Relaxed point defects in PIn5As4 (R3m)

Each is one defect in a periodic cell, named by the atoms that it adds and removes. Nearby atoms may have rearranged, and its site needn't be the most stable one. Unless it was free, the lattice is the bulk crystal's, which may come from another functional.

One interstitial P atom (As28In35P8, charge -1), loosely relaxed in r2SCAN:
71
Lattice="-8.5797 -7.4302 0 2.1449 -11.1454 0 0 -2.4767 17.5215" pbc="T T T"
P -4.283 -14.986 0.001
P 1.895 -11.122 0.014
P 0.05 -7.51 0.033
P -2.061 -3.618 0.044
P -5.319 -8.094 0.174
P -4.046 -6.33 0.431
In -6.38 -11.034 2.506
In -6.387 -18.514 2.554
In -4.241 -14.855 2.569
In -2.149 -11.116 2.557
In 0.056 -7.37 2.596
In -2.111 -3.625 2.606
In -4.053 -7.158 2.794
As -6.296 -8.541 3.394
As -6.381 -16.058 3.496
As -4.281 -12.354 3.455
As 0.045 -12.294 3.488
As -2.045 -8.661 3.523
As 0.062 -4.874 3.465
As -4.231 -4.721 3.715
In -6.435 -8.608 6.027
In -6.391 -16.04 6.13
In -4.281 -12.314 6.101
In 0.012 -12.32 6.122
In 0.008 -4.891 6.102
In -2.124 -8.626 6.153
In -4.282 -4.813 6.306
As -4.263 -17.311 7.044
As -6.413 -13.565 7.005
As -4.292 -9.844 7.008
As 0.043 -9.849 7.025
As -2.115 -6.142 7.038
As 0.024 -2.421 7.003
As -2.132 -13.483 7.111
In -6.421 -13.587 9.64
In -4.301 -9.864 9.644
In -0.016 -2.456 9.64
In -4.289 -17.336 9.666
In -2.144 -13.539 9.733
In 0.009 -9.853 9.651
In -2.132 -6.165 9.67
As -6.446 -18.561 10.539
As -4.278 -14.856 10.53
As -6.433 -11.12 10.53
As -2.136 -11.063 10.576
As -4.268 -7.408 10.576
As 0.03 -7.391 10.566
As -2.145 -3.692 10.569
In -6.464 -18.547 13.168
In -4.288 -14.9 13.158
In 0.002 -14.854 13.212
In -6.443 -11.144 13.172
In -2.135 -11.113 13.204
In -4.257 -7.419 13.229
In 0.016 -7.415 13.207
As -4.277 -12.416 13.984
As -6.446 -8.653 14.001
As -6.424 -16.105 14.106
As -2.132 -16.101 14.115
As -0.008 -12.378 14.094
As -2.103 -8.659 14.131
As 0.015 -4.94 14.105
In -4.428 -12.599 16.596
In -6.725 -8.775 16.6
In -0.204 -12.425 16.736
In -6.41 -16.218 16.77
In -2.142 -16.21 16.773
In -1.895 -8.564 16.774
In 0.012 -4.891 16.757
P -6.552 -13.769 17.488
P -2.273 -13.697 17.515

One interstitial P atom (As28In35P8, charge -3), loosely relaxed in r2SCAN:
71
Lattice="-8.5797 -7.4302 0 2.1449 -11.1454 0 0 -2.4767 17.5215" pbc="T T T"
P -6.439 -11.196 0.009
P -6.308 -18.252 0.06
P -1.941 -11.377 0.055
P -0.319 -7.463 0.072
P -4.278 -4.883 0.364
In -4.31 -14.816 2.336
In -4.35 -7.475 2.349
In -2.103 -3.742 2.342
In -6.453 -18.532 2.608
In -6.445 -11.163 2.561
In -2.114 -11.174 2.611
In -0.043 -7.455 2.619
As -4.294 -4.962 3.356
As -6.405 -16.052 3.48
As -4.279 -12.406 3.481
As 0.03 -12.447 3.483
As -6.45 -8.678 3.477
As -2.206 -8.68 3.471
As -0.011 -4.971 3.494
In -4.302 -4.958 6.001
In -6.434 -16.085 6.112
In -4.285 -12.388 6.112
In -0.015 -12.396 6.119
In -6.458 -8.659 6.103
In -2.171 -8.656 6.1
In -0.01 -4.966 6.119
As -4.283 -17.334 7.024
As -2.147 -13.651 7.041
As -4.3 -9.911 7.023
As -0.008 -9.903 7.014
As -2.162 -6.186 7.025
As 0.003 -2.489 7.043
As -6.429 -13.619 7.058
In -4.312 -17.347 9.653
In -6.442 -13.623 9.705
In -2.163 -13.625 9.679
In -4.29 -9.903 9.659
In -0.021 -9.89 9.668
In -2.153 -6.18 9.654
In 0.005 -2.476 9.685
As -6.45 -18.575 10.58
As -4.291 -14.892 10.602
As -2.146 -11.151 10.589
As -6.411 -11.141 10.601
As -4.29 -7.43 10.555
As -0.02 -7.418 10.605
As -2.139 -3.713 10.579
In -6.451 -18.559 13.243
In -4.291 -7.427 13.209
In -2.12 -3.713 13.237
In -4.313 -14.907 13.272
In -6.389 -11.131 13.268
In -2.164 -11.148 13.254
In -0.041 -7.388 13.279
As -6.506 -16.095 14.145
As -2.103 -16.115 14.122
As -4.261 -12.456 14.148
As 0 -12.385 14.143
As -6.428 -8.633 14.129
As -2.173 -8.679 14.153
As 0.055 -4.896 14.154
In -1.755 -16.293 16.767
In -6.904 -16.06 16.813
In -4.15 -12.85 16.827
In 0.002 -12.366 16.813
In -2.521 -8.811 16.818
In -6.365 -8.291 16.791
In 0.335 -4.565 16.839
P -4.655 -16.912 17.379
P -4.49 -10.463 17.395
P -1.527 -6.076 17.401

One interstitial P atom (As28In35P8, charge +2, atomic moments summing to 0.5 μB), loosely relaxed in r2SCAN:
71
Lattice="-8.5797 -7.4302 0 2.1449 -11.1454 0 0 -2.4767 17.5215" pbc="T T T"
P -4.337 -14.818 0.026
P -2.155 -11.105 0.038
P -6.437 -18.469 0.067
P -6.405 -11.144 0.056
P 0.011 -7.45 0.056
P -4.377 -7.438 0.069
In -6.436 -18.528 2.636
In -4.317 -14.822 2.59
In -6.429 -11.12 2.629
In -2.169 -11.115 2.604
In -4.315 -7.424 2.636
In -0.012 -7.435 2.627
In -2.125 -3.706 2.681
As -6.428 -16.069 3.508
As -4.284 -12.367 3.493
As -0.003 -12.356 3.458
As -6.451 -8.655 3.507
As -2.157 -8.654 3.501
As 0.024 -4.959 3.489
As -4.304 -4.933 3.45
In -6.448 -16.068 6.143
In -4.304 -12.358 6.13
In -0.019 -12.37 6.111
In -6.455 -8.64 6.145
In -2.173 -8.645 6.143
In -4.304 -4.916 6.106
In -0.023 -4.926 6.139
As -4.29 -17.307 7.002
As -6.443 -13.595 7.004
As -2.153 -13.598 7.008
As -4.307 -9.893 7.022
As -0.01 -9.896 6.985
As -2.163 -6.169 7.001
As -0.012 -2.455 7.01
In -4.301 -17.285 9.633
In -6.434 -13.592 9.63
In -2.168 -13.585 9.643
In -4.321 -9.874 9.649
In -0.005 -9.904 9.61
In -2.191 -6.147 9.633
In -0.025 -2.432 9.64
As -0.018 -7.41 10.447
As -6.432 -18.539 10.53
As -6.463 -11.129 10.539
As -2.155 -11.1 10.533
As -4.31 -7.405 10.532
As -2.157 -3.681 10.526
As -4.294 -14.824 10.553
In 0.108 -7.485 13.038
In -0.047 -14.796 13.141
In -2.114 -11.198 13.147
In -6.34 -11.097 13.147
In -4.381 -7.413 13.15
In -6.44 -18.536 13.152
In -4.271 -14.819 13.183
As -6.397 -16.077 14.104
As -2.14 -16.097 14.101
As 0.029 -12.352 14.106
As -4.268 -12.341 14.126
As -6.483 -8.662 14.11
As -2.167 -8.612 14.127
As -0.037 -4.946 14.114
P -1.664 -6.427 15.217
In -6.49 -16.069 16.741
In -0.032 -12.376 16.744
In -6.454 -8.596 16.748
In -2.244 -16.027 16.758
In -4.295 -12.364 16.771
In -2.189 -8.852 16.863
In 0.16 -4.794 16.873
P -2.148 -6.17 17.443

One interstitial As atom (As29In35P7, charge +1), relaxed in r2SCAN:
71
Lattice="-8.5797 -7.4302 0 2.1449 -11.1454 0 0 -2.4767 17.5215" pbc="T T T"
P -4.401 -14.8 0.006
P -6.452 -11.108 0.023
P 2.007 -11.166 0.062
P -2.142 -11.032 0.069
P -4.316 -7.488 0.062
P -2.105 -3.704 0.057
In -0.041 -7.411 2.538
In -6.479 -18.574 2.63
In -4.269 -14.884 2.621
In -6.449 -11.131 2.585
In -2.159 -11.123 2.638
In -4.305 -7.454 2.626
In -2.128 -3.709 2.621
As -6.461 -16.083 3.439
As -4.299 -12.39 3.46
As -0.022 -12.391 3.513
As -6.46 -8.669 3.487
As -2.141 -8.658 3.503
As -4.264 -4.972 3.485
As 0.014 -4.961 3.477
In -6.474 -16.08 6.086
In -4.312 -12.386 6.103
In -6.471 -8.659 6.125
In -2.167 -8.647 6.137
In -4.312 -4.943 6.126
In -0.013 -4.941 6.111
In -0.031 -12.377 6.15
As -4.321 -17.323 6.976
As -6.45 -13.618 6.998
As -2.166 -13.623 7.018
As -4.309 -9.912 6.976
As -0.017 -9.896 7.003
As -2.149 -6.175 7.001
As -0.017 -2.478 7.016
In -4.356 -17.294 9.608
In -6.469 -13.603 9.631
In -4.306 -9.929 9.602
In -0.022 -9.874 9.634
In -2.135 -6.165 9.628
In -0.022 -2.459 9.648
In -2.168 -13.607 9.653
As -4.316 -7.42 10.392
As -6.461 -18.56 10.524
As -4.314 -14.839 10.524
As -6.445 -11.132 10.535
As -2.151 -11.132 10.528
As -2.156 -3.707 10.543
As -0.008 -7.416 10.556
In -4.185 -7.497 12.977
In -4.316 -14.85 13.149
In -6.482 -18.575 13.153
In -6.385 -11.23 13.165
In -2.134 -11.149 13.158
In 0.049 -7.445 13.194
In -2.047 -3.712 13.165
As -2.136 -16.051 14.037
As -6.404 -16.125 14.108
As -4.242 -12.401 14.097
As -0.013 -12.399 14.083
As -6.483 -8.706 14.051
As -2.114 -8.675 14.057
As 0.041 -4.966 14.104
As -3.381 -17.861 15.419
In -4.321 -12.403 16.734
In -0.038 -12.279 16.719
In -2.314 -8.598 16.689
In -0.003 -4.944 16.747
In -6.552 -16.046 16.758
In -1.968 -15.916 16.859
In -6.522 -8.912 16.859
P -0.12 -9.831 17.501

One interstitial As atom (As29In35P7, charge +3), relaxed in r2SCAN:
71
Lattice="-8.5797 -7.4302 0 2.1449 -11.1454 0 0 -2.4767 17.5215" pbc="T T T"
P -4.296 -14.868 0.017
P -6.433 -11.15 0.027
P -2.142 -11.139 0.005
P -4.289 -7.436 0.034
P 0.007 -7.436 0.031
P -2.132 -3.732 0.016
P -0.001 -0.005 0.033
In -6.443 -18.569 2.589
In -4.291 -14.849 2.592
In -6.442 -11.139 2.583
In -2.146 -11.144 2.577
In -4.3 -7.433 2.594
In 0.002 -7.427 2.583
In -2.15 -3.715 2.591
As -4.286 -12.376 3.449
As -2.137 -8.673 3.437
As -6.426 -16.096 3.454
As 0.003 -12.387 3.451
As -6.441 -8.673 3.459
As -4.288 -4.959 3.457
As 0.007 -4.958 3.452
In -6.442 -16.091 6.075
In -4.296 -12.365 6.071
In -0.012 -12.365 6.069
In -6.468 -8.671 6.075
In -2.128 -8.678 6.051
In -4.297 -4.958 6.079
In 0.01 -4.967 6.072
As -4.293 -17.346 6.95
As -2.146 -13.622 6.936
As -4.288 -9.882 6.95
As -2.138 -6.207 6.937
As -6.411 -13.621 6.989
As 0.01 -9.906 6.973
As -0.021 -2.498 6.966
In -4.435 -17.401 9.544
In -2.154 -13.503 9.528
In -4.26 -10.012 9.539
In -2.03 -6.281 9.53
In -6.511 -13.526 9.594
In -0.001 -9.9 9.582
In 0.114 -2.438 9.559
As -6.505 -18.606 10.585
As -4.268 -14.892 10.564
As -6.401 -11.092 10.61
As -2.119 -11.102 10.575
As 0.06 -7.458 10.581
As -4.312 -7.413 10.598
As -2.163 -3.741 10.561
As -2.098 -16.128 11.455
In -6.441 -18.557 13.223
In -2.151 -11.152 13.217
In -0.02 -7.426 13.222
In -4.422 -14.793 13.302
In -6.436 -11.134 13.265
In -4.306 -7.594 13.335
In -2.016 -3.629 13.314
As -6.48 -16.117 14.143
As -2.134 -16.106 14.056
As -4.279 -12.345 14.143
As 0.006 -12.332 14.143
As -2.103 -8.705 14.145
As 0.044 -4.984 14.143
As -6.495 -8.687 14.165
In -6.452 -16.09 16.796
In -4.309 -12.379 16.798
In 0.009 -12.375 16.795
In -6.442 -8.683 16.815
In -2.149 -8.69 16.8
In 0.004 -4.946 16.8
In -2.146 -16.102 16.913

One interstitial As atom (As29In35P7, charge -1), loosely relaxed in r2SCAN:
71
Lattice="-8.5797 -7.4302 0 2.1449 -11.1454 0 0 -2.4767 17.5215" pbc="T T T"
P -6.415 -18.386 0.011
P -4.339 -14.68 0.016
P -2.084 -11.167 0.026
P -6.498 -11.132 0.02
P 0.036 -7.414 0.001
As -4.024 -5.976 0.201
P -5.104 -8.055 0.426
In -2.178 -3.778 2.493
In -6.465 -18.569 2.575
In -4.303 -14.875 2.562
In -2.147 -11.168 2.586
In -6.477 -11.13 2.58
In -0.025 -7.405 2.563
In -4.416 -7.646 2.812
As -4.312 -5.04 3.448
As -6.456 -16.095 3.474
As -4.307 -12.385 3.462
As -0.008 -12.442 3.463
As -2.117 -8.703 3.501
As -0.029 -4.964 3.482
As -6.614 -8.748 3.701
In -6.455 -16.079 6.112
In -0.032 -12.372 6.102
In -4.307 -12.34 6.097
In -2.161 -8.642 6.135
In -4.336 -4.912 6.078
In -0.043 -4.943 6.121
In -6.551 -8.679 6.294
As -6.439 -13.593 6.984
As -2.171 -13.597 7.021
As -4.309 -9.882 7.032
As -0.009 -9.898 7.012
As -2.187 -6.167 7.015
As -4.311 -17.309 7.051
As -0.092 -2.508 7.12
In -6.403 -13.586 9.615
In 0.011 -9.883 9.65
In -2.152 -6.168 9.646
In -4.287 -17.307 9.677
In -2.145 -13.598 9.654
In -4.277 -9.879 9.665
In -0.03 -2.479 9.743
As 0.037 -7.387 10.487
As -6.427 -18.554 10.565
As -4.275 -14.836 10.57
As -6.409 -11.131 10.558
As -2.125 -11.128 10.55
As -4.275 -7.41 10.562
As -2.168 -3.718 10.599
In 0.095 -7.374 13.115
In -6.42 -18.535 13.2
In 0.018 -14.854 13.235
In -4.259 -14.83 13.216
In -6.392 -11.137 13.199
In -2.101 -11.141 13.186
In -4.245 -7.398 13.21
As -2.031 -8.631 13.949
As -6.4 -8.647 14.04
As -6.398 -16.068 14.11
As -2.118 -16.089 14.127
As -4.235 -12.36 14.119
As 0.036 -12.37 14.101
As 0.056 -4.922 14.09
In -1.803 -8.43 16.543
In -0.018 -12.356 16.746
In -6.453 -8.442 16.652
In 0.123 -4.717 16.738
In -2.081 -16.124 16.779
In -6.482 -16.019 16.773
In -4.251 -12.535 16.769
P -1.944 -5.978 17.479

One interstitial As atom (As29In35P7, charge -3), loosely relaxed in r2SCAN:
71
Lattice="-8.5797 -7.4302 0 2.1449 -11.1454 0 0 -2.4767 17.5215" pbc="T T T"
P -4.252 -14.853 0.007
P -4.271 -7.428 0.018
P -2.123 -3.704 0
P 2.09 -11.189 0.116
In -4.288 -14.823 2.547
In -6.41 -11.117 2.535
In -2.151 -11.126 2.54
In 0.011 -7.396 2.545
In -4.284 -7.413 2.567
In -2.138 -3.676 2.552
In -6.481 -18.572 2.654
As -2.123 -8.654 3.423
As -4.28 -4.925 3.426
As 0.024 -4.911 3.428
As -6.435 -16.063 3.458
As -4.279 -12.368 3.479
As -0.039 -12.373 3.526
As -6.427 -8.651 3.472
In -6.549 -16.038 6.097
In -4.342 -12.357 6.146
In -6.467 -8.655 6.126
In -2.214 -8.606 6.058
In -4.307 -4.878 6.07
In -0.029 -4.86 6.08
In -0.059 -12.332 6.18
As -4.349 -17.264 6.856
As -2.158 -6.124 6.898
As -6.504 -13.572 7.018
As -4.311 -9.89 6.99
As -0.078 -9.846 7.039
As -0.03 -2.403 7.037
As -2.185 -13.594 7.057
In -2.413 -7.009 9.414
In -4.4 -16.912 9.451
In -3.766 -9.556 9.607
In -2.007 -13.772 9.741
In -6.669 -13.321 9.686
In 0.05 -9.869 9.724
In 0.01 -2.338 9.73
As -6.307 -10.891 10.448
As -1.939 -3.901 10.4
As -6.315 -18.408 10.507
As -4.473 -14.498 10.478
As -2.011 -11.247 10.553
As -0.031 -7.377 10.569
As -4.335 -5.903 10.766
As -5.285 -8.156 11.213
In -2.075 -3.731 13.021
In -4.222 -14.88 13.069
In -6.401 -11.102 13.083
In -6.313 -18.56 13.157
In -2.068 -11.169 13.173
In 0.098 -7.387 13.182
In -4.228 -7.602 13.479
As -2.067 -16.132 14.033
As -4.245 -12.384 14.034
As 0.103 -12.418 14.044
As -6.346 -16.089 14.072
As 0.061 -4.924 14.08
As -1.97 -8.718 14.16
As -6.477 -8.739 14.313
In -6.386 -16.095 16.701
In -2.115 -16.07 16.658
In -4.267 -12.36 16.665
In 0.025 -12.393 16.685
In 0.02 -4.951 16.708
In -2.102 -8.672 16.773
In -6.509 -8.713 16.88
P -6.395 -13.611 17.498
P -2.128 -13.605 17.509
P 0.058 -9.913 17.518

One interstitial As atom (As29In35P7, charge +2, atomic moments summing to 0.5 μB), loosely relaxed in r2SCAN:
71
Lattice="-8.5797 -7.4302 0 2.1449 -11.1454 0 0 -2.4767 17.5215" pbc="T T T"
P -4.308 -14.862 0.012
P -6.437 -11.146 0.02
P -2.152 -11.127 0.015
P 2.131 -11.146 0.029
P -4.3 -7.43 0.021
P 0.002 -7.42 0.029
P -2.132 -3.727 0.031
In -6.455 -18.568 2.589
In -4.309 -14.853 2.582
In -6.447 -11.137 2.578
In -2.158 -11.136 2.585
In -4.31 -7.424 2.583
In -0.007 -7.418 2.585
In -2.156 -3.711 2.599
As -2.149 -8.663 3.446
As -6.441 -16.096 3.465
As -4.296 -12.38 3.453
As -0.009 -12.382 3.466
As -6.446 -8.667 3.458
As -4.301 -4.952 3.457
As 0.001 -4.95 3.461
In -6.45 -16.076 6.092
In -4.318 -12.375 6.08
In -0.029 -12.363 6.093
In -6.465 -8.65 6.081
In -2.148 -8.676 6.068
In 0.005 -4.953 6.085
In -4.334 -4.932 6.084
As -2.163 -6.187 6.915
As -4.308 -17.335 6.98
As -6.438 -13.612 7.004
As -2.161 -13.611 6.97
As -4.302 -9.891 6.957
As -0.003 -9.896 6.984
As -0.019 -2.48 6.966
In -2.027 -6.277 9.504
In -4.377 -17.351 9.598
In -6.417 -13.613 9.63
In -2.17 -13.577 9.583
In -4.258 -10.036 9.557
In -0.008 -9.9 9.604
In 0.142 -2.427 9.562
As -4.335 -7.49 10.547
As -2.108 -3.667 10.527
As -6.481 -18.588 10.561
As -4.275 -14.88 10.556
As -6.408 -11.138 10.572
As -2.114 -11.142 10.558
As 0.045 -7.443 10.559
As -3.809 -5.212 11.607
In -6.461 -18.529 13.196
In -4.362 -14.825 13.224
In -6.437 -11.139 13.218
In -2.188 -11.149 13.193
In -0.045 -7.421 13.193
In 0.126 -14.745 13.34
In -4.331 -7.594 13.332
As -6.472 -16.082 14.104
As -2.16 -16.091 14.149
As -4.298 -12.37 14.119
As -0.014 -12.297 14.141
As -6.528 -8.692 14.145
As -2.123 -8.701 14.135
As 0.037 -4.98 14.131
In -6.456 -16.083 16.753
In -4.314 -12.375 16.769
In -0.005 -12.362 16.793
In -6.457 -8.674 16.794
In -2.157 -8.678 16.788
In -0.002 -4.944 16.786
In -2.144 -16.096 16.909

One interstitial In atom (As28In36P7, charge +3), relaxed in r2SCAN:
71
Lattice="-8.5797 -7.4302 0 2.1449 -11.1454 0 0 -2.4767 17.5215" pbc="T T T"
P -4.3 -14.869 0.022
P -6.432 -11.147 0.028
P -2.14 -11.131 0.013
P -8.576 -7.434 0.027
P -4.285 -7.433 0.034
P 0.007 -7.436 0.03
P -2.132 -3.728 0.019
In -6.44 -18.571 2.585
In -4.296 -14.854 2.595
In -6.437 -11.137 2.584
In -2.146 -11.135 2.585
In -4.297 -7.428 2.595
In -0.002 -7.431 2.585
In -2.145 -3.715 2.591
As -4.283 -12.378 3.449
As 0.005 -12.386 3.448
As 0.011 -4.958 3.446
As -6.43 -16.102 3.455
As -6.435 -8.671 3.456
As -2.14 -8.669 3.454
As -4.286 -4.953 3.456
In -6.445 -16.105 6.073
In -4.29 -12.361 6.069
In -0.009 -12.367 6.066
In -6.461 -8.676 6.073
In -2.134 -8.675 6.072
In 0.015 -4.967 6.062
In -4.292 -4.948 6.077
As -4.285 -17.346 6.942
As -2.141 -13.618 6.945
As -2.133 -6.197 6.934
As -6.408 -13.63 6.961
As -4.29 -9.89 6.967
As 0.008 -9.911 6.977
As -0.016 -2.497 6.961
In -4.41 -17.394 9.531
In -2.152 -13.483 9.537
In -2.024 -6.269 9.523
In -6.56 -13.543 9.554
In -4.302 -10.055 9.558
In 0.002 -9.908 9.585
In 0.111 -2.404 9.552
As -4.315 -14.84 10.542
As -6.478 -18.592 10.587
As -6.442 -11.149 10.598
As -2.124 -11.091 10.586
As -4.274 -7.457 10.552
As 0.049 -7.475 10.579
As -2.118 -3.721 10.552
In -2.146 -16.105 11.465
In -6.437 -18.569 13.229
In -2.151 -11.149 13.226
In -0.008 -7.429 13.218
In -4.432 -14.78 13.313
In -6.449 -11.145 13.252
In -4.29 -7.589 13.324
In -2.017 -3.644 13.324
As -6.474 -16.125 14.144
As -2.142 -16.107 14.124
As -4.284 -12.337 14.145
As 0.004 -12.34 14.14
As -6.479 -8.694 14.148
As -2.092 -8.701 14.145
As 0.043 -4.994 14.149
In -6.452 -16.086 16.799
In -4.308 -12.377 16.8
In 0.013 -12.376 16.793
In -6.435 -8.682 16.804
In -2.147 -8.685 16.8
In 0.004 -4.945 16.804
In -2.152 -16.095 16.945

One interstitial In atom (As28In36P7, charge +1), relaxed in r2SCAN:
71
Lattice="-8.5797 -7.4302 0 2.1449 -11.1454 0 0 -2.4767 17.5215" pbc="T T T"
P -6.43 -11.151 0.016
P -2.148 -11.156 0.021
P -8.574 -7.431 0.017
P 0 -7.436 0.017
In -4.34 -14.829 2.531
In -4.294 -7.485 2.521
In -2.099 -3.678 2.53
In -6.434 -18.563 2.573
In -6.44 -11.14 2.573
In -2.148 -11.149 2.575
In -0.007 -7.424 2.572
As -4.284 -4.955 3.243
As -6.433 -16.095 3.473
As -4.286 -12.382 3.465
As 0.011 -12.379 3.469
As -6.434 -8.669 3.464
As -2.139 -8.674 3.46
As 0.006 -4.956 3.468
In -4.285 -4.948 5.814
In -6.44 -16.086 6.11
In -4.291 -12.37 6.095
In -0.005 -12.379 6.101
In -6.439 -8.673 6.097
In -2.149 -8.666 6.091
In 0.012 -4.942 6.102
As -4.285 -17.346 7.013
As -6.42 -13.615 7.005
As -2.14 -13.615 7.014
As -4.282 -9.903 6.999
As 0 -9.909 7
As -2.13 -6.198 7.006
As 0.004 -2.475 7.003
In -4.289 -4.974 8.755
In -6.337 -13.564 9.634
In -4.352 -9.85 9.624
In -0.009 -9.894 9.621
In -0.022 -2.563 9.632
In -4.565 -17.489 9.759
In -2.115 -13.363 9.759
In -1.901 -6.379 9.758
As -4.256 -14.881 10.561
As -6.423 -11.124 10.566
As -2.172 -10.95 10.643
As 0.244 -7.495 10.643
As -4.309 -7.407 10.563
As -2.144 -3.785 10.574
As -6.631 -18.718 10.655
In -4.295 -14.852 13.212
In 0.001 -14.868 13.225
In -6.435 -11.133 13.21
In -4.302 -7.418 13.221
In -6.471 -18.589 13.295
In -2.151 -11.11 13.287
In 0.028 -7.43 13.28
As -6.41 -16.111 14.125
As -2.143 -16.096 14.103
As -4.29 -12.385 14.094
As -0.024 -12.405 14.138
As -6.433 -8.671 14.101
As -2.139 -8.636 14.121
As 0.019 -4.944 14.101
In -2.149 -16.095 16.746
In -4.294 -12.399 16.737
In -6.441 -8.669 16.747
In 0.013 -4.943 16.742
In -6.441 -16.1 16.759
In -0.013 -12.393 16.777
In -2.144 -8.656 16.764
P -4.291 -17.34 17.509
P -4.285 -9.923 17.497
P -2.126 -6.178 17.506

One interstitial In atom (As28In36P7, charge +2, atomic moments summing to 0.6 μB), relaxed in r2SCAN:
71
Lattice="-8.5797 -7.4302 0 2.1449 -11.1454 0 0 -2.4767 17.5215" pbc="T T T"
P -4.302 -14.873 0.035
P -6.429 -11.147 0.021
P -2.141 -11.132 0.025
P -4.285 -7.431 0.027
P 0.007 -7.434 0.028
P -2.13 -3.727 0.032
P 0 -0.004 0.028
In -6.442 -18.575 2.587
In -4.303 -14.863 2.598
In -6.435 -11.14 2.58
In -2.147 -11.135 2.588
In -4.291 -7.427 2.589
In -0.002 -7.429 2.585
In -2.145 -3.717 2.595
As -6.437 -16.106 3.468
As -4.284 -12.385 3.453
As 0.002 -12.388 3.461
As -6.429 -8.671 3.452
As -2.138 -8.668 3.464
As -4.286 -4.955 3.464
As 0.011 -4.956 3.452
In -6.451 -16.097 6.091
In -4.298 -12.372 6.076
In -0.005 -12.37 6.084
In -6.446 -8.673 6.073
In -2.139 -8.674 6.085
In -4.295 -4.951 6.089
In 0.009 -4.955 6.071
As -2.134 -6.196 6.948
As -4.291 -17.344 6.954
As -6.428 -13.62 6.971
As -2.143 -13.621 6.958
As -4.287 -9.905 6.969
As 0.004 -9.911 6.992
As 0.002 -2.482 6.963
In -2.059 -6.267 9.548
In -4.399 -17.381 9.554
In -6.562 -13.545 9.576
In -2.144 -13.517 9.56
In -4.274 -10.027 9.573
In 0.004 -9.911 9.607
In 0.111 -2.414 9.565
As -4.363 -14.815 10.518
As -4.296 -7.502 10.544
As -2.066 -3.703 10.523
As -6.468 -18.583 10.58
As -6.423 -11.128 10.577
As -2.11 -11.121 10.579
As 0.021 -7.469 10.571
In -2.146 -16.096 11.459
In -6.434 -18.567 13.217
In -2.144 -11.152 13.216
In -6.444 -11.142 13.223
In -0.012 -7.429 13.207
In -4.407 -14.791 13.286
In -4.295 -7.563 13.308
In -2.038 -3.658 13.295
As -6.468 -16.118 14.132
As 0.011 -12.351 14.131
As -4.283 -12.342 14.131
As -6.475 -8.693 14.143
As -2.101 -8.699 14.136
As 0.041 -4.987 14.136
As -2.141 -16.105 14.178
In -6.446 -16.091 16.786
In -4.3 -12.377 16.785
In 0.005 -12.378 16.783
In -6.44 -8.678 16.795
In -2.145 -8.677 16.789
In 0.001 -4.949 16.791
In -2.151 -16.099 16.907

P in place of one In atom (As28In34P8, charge +1, atomic moments summing to 0.6 μB), loosely relaxed in r2SCAN:
70
Lattice="-8.5797 -7.4302 0 2.1449 -11.1454 0 0 -2.4767 17.5215" pbc="T T T"
P -6.432 -18.57 0.029
P -4.289 -14.877 0.005
P -2.15 -11.156 0.024
P -6.429 -11.147 0.019
P -4.274 -7.425 0
P 0.005 -7.433 0.018
P -2.143 -3.711 0.014
In -6.437 -18.551 2.598
In -4.291 -14.867 2.57
In -2.163 -11.16 2.592
In -6.439 -11.139 2.586
In -4.284 -7.422 2.565
In -0.001 -7.431 2.581
In -2.135 -3.715 2.583
As -6.426 -16.077 3.514
As -4.306 -12.404 3.497
As 0.008 -12.384 3.47
As -6.425 -8.661 3.466
As -2.14 -8.679 3.464
As -4.278 -4.953 3.468
As 0.018 -4.966 3.496
In -4.292 -12.385 6.142
In -0.003 -12.374 6.101
In -6.44 -8.652 6.099
In -2.147 -8.67 6.097
In -4.29 -4.945 6.102
In -0.021 -4.945 6.141
In -6.43 -16.083 6.161
As -4.274 -17.331 7.016
As -2.133 -13.621 7.01
As -4.292 -9.906 6.99
As 0.008 -9.904 7.005
As -2.15 -6.207 7.008
As 0.006 -2.469 6.999
As -6.445 -13.599 7.185
In -4.297 -17.311 9.649
In -2.162 -13.556 9.64
In -4.281 -9.959 9.612
In 0.092 -9.905 9.633
In -2.156 -6.212 9.639
In -0.041 -2.546 9.624
P -6.455 -13.613 9.67
As -4.405 -14.757 10.514
As -6.433 -11.324 10.5
As 0.149 -7.344 10.511
As -6.385 -18.64 10.57
As -2.087 -11.091 10.563
As -4.305 -7.477 10.554
As -2.193 -3.744 10.559
In -6.439 -18.603 13.217
In -0.024 -14.862 13.208
In -4.324 -14.84 13.207
In -6.439 -11.205 13.208
In -2.132 -11.129 13.208
In -4.296 -7.442 13.2
In 0.042 -7.403 13.215
As -6.424 -16.124 14.101
As -2.164 -16.111 14.072
As -4.265 -12.38 14.103
As -0.002 -12.396 14.111
As -6.424 -8.714 14.068
As -2.115 -8.651 14.07
As -0.011 -4.947 14.116
In -2.159 -16.099 16.736
In -6.439 -8.685 16.73
In -2.132 -8.655 16.733
In -6.437 -16.099 16.756
In -4.291 -12.379 16.759
In -0.01 -12.387 16.763
In -0.004 -4.945 16.774
